Relaxed point defects in LaCu11Al (C2/m)

Each is one defect in a periodic cell, named by the atoms that it adds and removes. Nearby atoms may have rearranged, and its site needn't be the most stable one. Unless it was free, the lattice is the bulk crystal's, which may come from another functional.

One La vacancy (Al4Cu44La3), relaxed in r2SCAN:
51
Lattice="9.6568 0 -0.0179 4.7735 -5.9177 -6.2072 9.5471 0 -12.4144" pbc="T T T"
Cu 11.962 -3.776 -14.621
Cu 16.783 -3.787 -14.636
Cu 14.386 -2.162 -14.647
Cu 19.218 -2.08 -14.564
Cu 14.376 -4.541 -13.896
Cu 19.195 -4.515 -13.911
Cu 16.815 -1.37 -13.814
Cu 11.913 -1.342 -13.801
Cu 10.747 -2.97 -12.418
Cu 13.171 -2.969 -12.427
Cu 15.58 -2.969 -12.42
Cu 18.004 -2.97 -12.429
Cu 14.375 -4.541 -10.951
Cu 11.936 -1.37 -11.033
Cu 16.838 -1.342 -11.046
Cu 9.556 -4.515 -10.935
Cu 9.533 -2.08 -10.283
Cu 11.968 -3.787 -10.211
Cu 16.789 -3.776 -10.226
Cu 14.365 -2.162 -10.199
Al 10.756 0 -9.397
Cu 13.179 0 -9.352
Al 15.602 0 -9.358
Cu 8.35 0 -9.317
Cu 9.613 -3.756 -8.44
Cu 14.445 -3.838 -8.356
Cu 7.189 -2.142 -8.413
Cu 12.01 -2.13 -8.429
Cu 9.603 -1.377 -7.688
Cu 14.421 -1.402 -7.704
Cu 7.14 -4.575 -7.594
Cu 12.042 -4.548 -7.606
Cu 5.973 -2.948 -6.21
Cu 8.397 -2.949 -6.22
Cu 10.807 -2.949 -6.212
Cu 13.231 -2.948 -6.222
La 7.182 0 -6.213
La 12.022 0 -6.219
Cu 12.064 -4.575 -4.838
Cu 7.162 -4.548 -4.826
Cu 4.783 -1.402 -4.728
Cu 9.601 -1.377 -4.744
Cu 4.759 -3.838 -4.076
Cu 9.591 -3.756 -3.992
Cu 7.194 -2.13 -4.003
Cu 12.015 -2.142 -4.019
Al 3.602 0 -3.074
Cu 6.025 0 -3.081
Cu 10.854 0 -3.115
Al 8.448 0 -3.036
La 4.828 0 -0.009

One Cu vacancy (Al4Cu43La4), relaxed in r2SCAN:
51
Lattice="9.6568 0 -0.0179 4.7735 -5.9177 -6.2072 9.5471 0 -12.4144" pbc="T T T"
Cu 13.13 -5.911 -15.481
Al 15.56 -5.889 -15.491
Cu 17.975 -5.907 -15.525
Al 20.379 -5.906 -15.53
Cu 14.376 -2.265 -14.711
Cu 11.959 -3.791 -14.599
Cu 16.792 -3.786 -14.615
Cu 19.207 -2.102 -14.609
Cu 19.197 -4.507 -13.87
Cu 11.946 -1.389 -13.856
Cu 16.794 -1.392 -13.872
Cu 14.364 -4.582 -13.802
La 14.391 -0.045 -12.451
Cu 13.161 -2.963 -12.422
Cu 15.587 -2.965 -12.426
Cu 10.745 -2.935 -12.396
Cu 18.002 -2.937 -12.41
Cu 14.38 -4.536 -10.981
Cu 11.957 -1.362 -10.975
Cu 16.8 -1.37 -10.975
Cu 9.551 -4.489 -10.927
Cu 11.961 -3.781 -10.212
Cu 16.787 -3.788 -10.219
Cu 9.547 -2.083 -10.186
Cu 14.366 -2.13 -10.228
Al 13.201 -5.901 -9.299
Cu 15.611 -5.9 -9.308
Cu 9.603 -3.79 -8.415
Cu 14.437 -3.78 -8.419
Cu 7.197 -2.135 -8.412
Cu 12 -2.117 -8.429
Cu 11.998 -4.53 -7.663
Cu 14.427 -1.39 -7.681
Cu 7.202 -4.547 -7.641
Cu 9.597 -1.375 -7.631
Cu 8.402 -2.962 -6.207
Cu 10.803 -2.958 -6.21
Cu 6 -2.945 -6.228
Cu 13.206 -2.939 -6.242
La 7.15 -0.003 -6.188
La 12.048 -0.003 -6.206
La 4.76 -5.823 -6.145
Cu 7.229 -4.53 -4.768
Cu 11.996 -4.519 -4.767
Cu 9.608 -1.355 -4.779
Cu 4.78 -1.495 -4.723
Cu 9.601 -3.762 -3.999
Cu 7.231 -2.133 -4.006
Cu 11.971 -2.132 -4.011
Al 3.599 -0.035 -3.112
Cu 6.006 -0.033 -3.118

One Al vacancy (Al3Cu44La4), relaxed in r2SCAN:
51
Lattice="9.6568 0 -0.0179 4.7735 -5.9177 -6.2072 9.5471 0 -12.4144" pbc="T T T"
Cu 16.735 -4.507 -17.139
Cu 11.999 -3.808 -14.617
Cu 16.785 -3.797 -14.591
Cu 14.422 -2.196 -14.62
Cu 19.204 -4.507 -13.919
Cu 16.801 -1.374 -13.855
Cu 14.366 -4.584 -13.796
Cu 10.754 -2.959 -12.417
Cu 15.583 -2.959 -12.426
Cu 18.01 -2.979 -12.418
Cu 13.155 -2.938 -12.433
Cu 16.799 -1.333 -11.055
Cu 14.364 -4.543 -10.996
Cu 11.961 -1.411 -10.932
Cu 9.5 -4.527 -10.832
Cu 14.38 -2.121 -10.26
Cu 11.934 -3.796 -10.185
Cu 16.743 -3.722 -10.231
Cu 9.509 -2.109 -10.217
Al 15.608 0 -9.36
Cu 8.367 0 -9.313
Al 10.784 0 -9.284
Cu 13.196 0 -9.322
Cu 14.458 -3.796 -8.459
Cu 9.649 -3.722 -8.413
Cu 7.226 -2.109 -8.409
Cu 12.011 -2.121 -8.384
Cu 7.234 -4.527 -7.794
Cu 14.431 -1.411 -7.712
Cu 12.028 -4.543 -7.648
Cu 9.593 -1.333 -7.589
Cu 5.981 -2.959 -6.209
Cu 8.382 -2.979 -6.226
Cu 10.809 -2.959 -6.218
Cu 13.236 -2.938 -6.211
La 7.104 0 -6.19
La 12.072 0 -6.131
Cu 12.025 -4.584 -4.848
Cu 9.59 -1.374 -4.789
Cu 4.727 -1.391 -4.625
Cu 9.607 -3.797 -4.053
Cu 4.736 -3.808 -4.009
Cu 11.969 -2.196 -4.024
Cu 7.16 -2.121 -3.978
Cu 10.905 0 -3.156
Cu 5.94 0 -3.073
Al 8.422 0 -3.115
Cu 9.684 -2.121 -2.251
Cu 2.461 -1.391 -1.587
La 4.773 0 -0.098
La 0.084 0 -0.022
